Relaxed surfaces of CaTb3Y12N16 (Im-3m)

Miller indices refer to the conventional cell with roughly a = 9.8 Å. A slab's termination, or an adsorbate's site, needn't be the most stable one. Unless it was free, the lattice is the bulk crystal's, which may come from another functional.

A (100) slab (2 Ca, 32 N, 6 Tb and 24 Y atoms), relaxed in RPBE with the first 32 atoms held:
64
Lattice="9.9066 0 0 0 9.9066 0 0 0 22.8682" pbc="T T F"
N 0 0 6.503
Y 2.461 0 6.586
N 4.953 0 6.567
Y 7.446 0 6.586
Y 0 2.461 6.586
N 2.477 2.477 6.614
Y 4.953 2.471 6.578
N 7.43 2.477 6.614
N 0 4.953 6.567
Y 2.471 4.953 6.578
N 4.953 4.953 6.569
Y 7.436 4.953 6.578
Y 0 7.446 6.586
N 2.477 7.43 6.614
Y 4.953 7.436 6.578
N 7.43 7.43 6.614
Ca 0 0 8.975
N 2.535 0 8.975
Tb 4.953 0 8.975
N 7.372 0 8.975
N 0 2.535 8.975
Y 2.467 2.467 8.975
N 4.953 2.477 8.975
Y 7.44 2.467 8.975
Tb 0 4.953 8.975
N 2.477 4.953 8.975
Tb 4.953 4.953 8.975
N 7.43 4.953 8.975
N 0 7.372 8.975
Y 2.467 7.44 8.975
N 4.953 7.43 8.975
Y 7.44 7.44 8.975
N 4.953 4.953 11.391
Y 2.469 0 11.453
N 4.953 0 11.504
Y 7.438 0 11.453
Y 0 2.469 11.453
N 2.477 2.477 11.503
Y 4.953 2.498 11.472
N 7.429 2.477 11.503
N 0 4.953 11.504
Y 2.498 4.953 11.472
Y 7.409 4.953 11.472
Y 0 7.438 11.453
N 2.477 7.429 11.503
Y 4.953 7.409 11.472
N 7.429 7.429 11.503
N 0 0 11.577
N 2.468 0 13.84
N 7.438 0 13.84
N 4.953 2.406 13.833
N 0 2.468 13.84
N 2.406 4.953 13.833
N 7.501 4.953 13.833
N 0 7.438 13.84
N 4.953 7.501 13.833
Tb 0 0 13.894
Tb 4.953 0 13.88
Y 2.491 2.491 13.86
Y 7.416 2.491 13.86
Tb 0 4.953 13.88
Y 2.491 7.416 13.86
Y 7.416 7.416 13.86
Ca 4.953 4.953 13.981

A (100) slab (2 Ca, 32 N, 6 Tb and 24 Y atoms), relaxed in RPBE with the first 32 atoms held:
64
Lattice="9.9066 0 0 0 9.9066 0 0 0 22.8682" pbc="T T F"
Ca 4.953 4.953 6.411
Tb 0 0 6.503
N 2.466 0 6.549
Tb 4.953 0 6.506
N 7.44 0 6.549
N 0 2.466 6.549
Y 2.49 2.49 6.53
Y 7.417 2.49 6.53
Tb 0 4.953 6.506
N 0 7.44 6.549
Y 2.49 7.417 6.53
Y 7.417 7.417 6.53
N 4.953 2.4 6.552
N 2.4 4.953 6.552
N 7.507 4.953 6.552
N 4.953 7.507 6.552
N 0 0 8.858
Y 2.467 0 8.927
N 4.953 0 8.917
Y 7.44 0 8.927
Y 0 2.467 8.927
N 2.477 2.477 8.917
Y 4.953 2.487 8.907
N 7.43 2.477 8.917
N 0 4.953 8.917
Y 2.487 4.953 8.907
Y 7.42 4.953 8.907
Y 0 7.44 8.927
N 2.477 7.43 8.917
Y 4.953 7.42 8.907
N 7.43 7.43 8.917
N 4.953 4.953 8.975
Ca 0 0 11.397
N 2.529 0 11.443
Tb 4.953 0 11.398
N 7.377 0 11.443
N 0 2.529 11.443
Y 2.464 2.464 11.408
Y 7.442 2.464 11.408
Tb 0 4.953 11.398
Tb 4.953 4.953 11.393
N 0 7.377 11.443
Y 2.464 7.442 11.408
Y 7.442 7.442 11.408
N 4.953 2.479 11.46
N 2.479 4.953 11.46
N 7.428 4.953 11.46
N 4.953 7.428 11.46
Y 2.462 0 13.805
N 4.953 0 13.817
Y 7.445 0 13.805
Y 0 2.462 13.805
N 2.475 2.475 13.774
Y 4.953 2.472 13.812
N 7.432 2.475 13.774
N 0 4.953 13.817
Y 2.472 4.953 13.812
N 4.953 4.953 13.82
Y 7.434 4.953 13.812
Y 0 7.445 13.805
N 2.475 7.432 13.774
Y 4.953 7.434 13.812
N 7.432 7.432 13.774
N 0 0 13.887

A (100) slab with H added as an adsorbate (2 Ca, 1 H, 32 N, 6 Tb and 24 Y atoms), relaxed in RPBE with the first 32 atoms held:
65
Lattice="9.9066 0 0 0 9.9066 0 0 0 22.8682" pbc="T T F"
Ca 4.953 4.953 6.411
Tb 0 0 6.503
N 2.466 0 6.549
Tb 4.953 0 6.506
N 7.44 0 6.549
N 0 2.466 6.549
Y 2.49 2.49 6.53
Y 7.417 2.49 6.53
Tb 0 4.953 6.506
N 0 7.44 6.549
Y 2.49 7.417 6.53
Y 7.417 7.417 6.53
N 4.953 2.4 6.552
N 2.4 4.953 6.552
N 7.507 4.953 6.552
N 4.953 7.507 6.552
N 0 0 8.858
Y 2.467 0 8.927
N 4.953 0 8.917
Y 7.44 0 8.927
Y 0 2.467 8.927
N 2.477 2.477 8.917
Y 4.953 2.487 8.907
N 7.43 2.477 8.917
N 0 4.953 8.917
Y 2.487 4.953 8.907
Y 7.42 4.953 8.907
Y 0 7.44 8.927
N 2.477 7.43 8.917
Y 4.953 7.42 8.907
N 7.43 7.43 8.917
N 4.953 4.953 8.975
Ca 0 0 11.425
Tb 4.953 0 11.373
Y 2.471 2.471 11.409
Y 7.436 2.471 11.409
Tb 0 4.953 11.373
Tb 4.953 4.953 11.377
Y 2.471 7.436 11.409
Y 7.436 7.436 11.409
N 2.523 0 11.477
N 7.384 0 11.477
N 0 2.523 11.477
N 4.953 2.478 11.456
N 2.478 4.953 11.456
N 7.428 4.953 11.456
N 0 7.384 11.477
N 4.953 7.428 11.456
Y 2.559 0 13.79
N 4.953 0 13.817
Y 7.347 0 13.79
N 2.479 2.479 13.774
Y 4.953 2.498 13.801
N 7.428 2.479 13.774
Y 0 2.559 13.79
N 0 4.953 13.817
Y 2.498 4.953 13.801
N 4.953 4.953 13.815
Y 7.409 4.953 13.801
Y 0 7.347 13.79
N 2.479 7.428 13.774
Y 4.953 7.409 13.801
N 7.428 7.428 13.774
N 0 0 14.05
H 0 0 15.092

A (100) slab with H added as an adsorbate (2 Ca, 1 H, 32 N, 6 Tb and 24 Y atoms), relaxed in RPBE with the first 32 atoms held:
65
Lattice="9.9066 0 0 0 9.9066 0 0 0 22.8682" pbc="T T F"
N 0 0 6.503
Y 2.461 0 6.586
N 4.953 0 6.567
Y 7.446 0 6.586
Y 0 2.461 6.586
N 2.477 2.477 6.614
Y 4.953 2.471 6.578
N 7.43 2.477 6.614
N 0 4.953 6.567
Y 2.471 4.953 6.578
N 4.953 4.953 6.569
Y 7.436 4.953 6.578
Y 0 7.446 6.586
N 2.477 7.43 6.614
Y 4.953 7.436 6.578
N 7.43 7.43 6.614
Ca 0 0 8.975
N 2.535 0 8.975
Tb 4.953 0 8.975
N 7.372 0 8.975
N 0 2.535 8.975
Y 2.467 2.467 8.975
N 4.953 2.477 8.975
Y 7.44 2.467 8.975
Tb 0 4.953 8.975
N 2.477 4.953 8.975
Tb 4.953 4.953 8.975
N 7.43 4.953 8.975
N 0 7.372 8.975
Y 2.467 7.44 8.975
N 4.953 7.43 8.975
Y 7.44 7.44 8.975
Y 2.468 0 11.425
Y 7.437 0 11.439
N 4.929 4.953 11.401
N 4.953 0 11.491
N 2.477 2.486 11.521
Y 4.957 2.491 11.468
N 7.428 2.48 11.497
Y 9.9 2.465 11.452
N 0.023 4.953 11.526
Y 2.506 4.953 11.459
Y 7.398 4.953 11.457
N 2.477 7.421 11.521
Y 4.957 7.415 11.468
N 7.428 7.426 11.497
Y 9.9 7.441 11.452
N 9.906 0 11.565
N 2.473 0 13.821
N 7.439 0 13.824
Y 2.492 2.383 13.839
N 4.95 2.404 13.826
N 0.004 2.47 13.836
N 7.498 4.953 13.811
N 0.004 7.437 13.836
Y 2.492 7.524 13.839
N 4.95 7.503 13.826
Tb 4.983 0 13.865
Tb 9.877 0 13.88
Y 7.411 2.478 13.85
Ca 5.018 4.953 13.944
Tb 9.827 4.953 13.856
Y 7.411 7.429 13.85
N 2.456 4.953 13.95
H 2.496 4.953 14.991

A (100) slab with Cl added as an adsorbate (2 Ca, 1 Cl, 32 N, 6 Tb and 24 Y atoms), relaxed in RPBE with the first 32 atoms held:
65
Lattice="9.9066 0 0 0 9.9066 0 0 0 22.8682" pbc="T T F"
N 0 0 6.503
Y 2.461 0 6.586
N 4.953 0 6.567
Y 7.446 0 6.586
Y 0 2.461 6.586
N 2.477 2.477 6.614
Y 4.953 2.471 6.578
N 7.43 2.477 6.614
N 0 4.953 6.567
Y 2.471 4.953 6.578
N 4.953 4.953 6.569
Y 7.436 4.953 6.578
Y 0 7.446 6.586
N 2.477 7.43 6.614
Y 4.953 7.436 6.578
N 7.43 7.43 6.614
Ca 0 0 8.975
N 2.535 0 8.975
Tb 4.953 0 8.975
N 7.372 0 8.975
N 0 2.535 8.975
Y 2.467 2.467 8.975
N 4.953 2.477 8.975
Y 7.44 2.467 8.975
Tb 0 4.953 8.975
N 2.477 4.953 8.975
Tb 4.953 4.953 8.975
N 7.43 4.953 8.975
N 0 7.372 8.975
Y 2.467 7.44 8.975
N 4.953 7.43 8.975
Y 7.44 7.44 8.975
N 4.954 4.953 11.39
N 2.479 7.428 11.425
N 4.952 0.002 11.508
Y 0.005 2.469 11.46
N 2.478 2.474 11.491
Y 4.947 2.499 11.483
N 7.429 2.478 11.498
Y 2.497 4.983 11.492
Y 7.407 4.959 11.483
N 9.905 4.954 11.508
Y 0.028 7.437 11.474
Y 4.924 7.41 11.492
N 7.434 7.429 11.491
Y 2.47 9.879 11.474
Y 7.437 9.901 11.46
N 0.001 9.906 11.586
N 2.467 0.021 13.827
N 7.442 0.011 13.838
N 4.963 2.402 13.835
N 9.896 2.465 13.837
N 2.393 4.901 13.804
N 7.504 4.944 13.834
N 9.888 7.439 13.828
N 5.008 7.514 13.803
Y 2.49 2.493 13.865
Y 7.415 2.492 13.869
Tb 0.006 4.958 13.91
Y 7.414 7.417 13.865
Tb 0.003 9.904 13.918
Tb 4.948 9.9 13.911
Ca 4.94 4.967 14.06
Y 2.492 7.414 14.131
Cl 2.667 7.245 16.726

A (100) slab with Cl added as an adsorbate (2 Ca, 1 Cl, 32 N, 6 Tb and 24 Y atoms), relaxed in RPBE with the first 32 atoms held:
65
Lattice="9.9066 0 0 0 9.9066 0 0 0 22.8682" pbc="T T F"
N 0 0 6.503
Y 2.461 0 6.586
N 4.953 0 6.567
Y 7.446 0 6.586
Y 0 2.461 6.586
N 2.477 2.477 6.614
Y 4.953 2.471 6.578
N 7.43 2.477 6.614
N 0 4.953 6.567
Y 2.471 4.953 6.578
N 4.953 4.953 6.569
Y 7.436 4.953 6.578
Y 0 7.446 6.586
N 2.477 7.43 6.614
Y 4.953 7.436 6.578
N 7.43 7.43 6.614
Ca 0 0 8.975
N 2.535 0 8.975
Tb 4.953 0 8.975
N 7.372 0 8.975
N 0 2.535 8.975
Y 2.467 2.467 8.975
N 4.953 2.477 8.975
Y 7.44 2.467 8.975
Tb 0 4.953 8.975
N 2.477 4.953 8.975
Tb 4.953 4.953 8.975
N 7.43 4.953 8.975
N 0 7.372 8.975
Y 2.467 7.44 8.975
N 4.953 7.43 8.975
Y 7.44 7.44 8.975
N 4.954 4.954 11.392
N 2.473 2.473 11.499
Y 4.953 2.498 11.474
N 7.43 2.498 11.49
Y 9.9 2.455 11.47
N 9.905 4.938 11.5
Y 2.498 4.953 11.474
Y 7.414 4.976 11.494
N 2.498 7.43 11.49
Y 4.976 7.414 11.494
N 7.437 7.437 11.471
Y 9.889 7.45 11.461
Y 2.455 9.9 11.47
N 4.938 9.905 11.5
Y 7.45 9.889 11.461
N 9.897 9.897 11.586
N 7.377 0.107 13.749
N 0.107 7.377 13.749
N 4.939 2.414 13.826
N 2.414 4.939 13.826
N 7.504 4.985 13.845
N 4.985 7.504 13.845
N 2.446 0.005 13.851
Tb 4.963 0.008 13.889
N 0.005 2.446 13.851
Y 2.481 2.481 13.872
Y 7.41 2.485 13.86
Tb 0.008 4.963 13.889
Y 2.485 7.41 13.86
Ca 4.953 4.953 14.005
Y 7.42 7.42 14.046
Tb 9.874 9.874 14.018
Cl 8.487 8.487 16.382
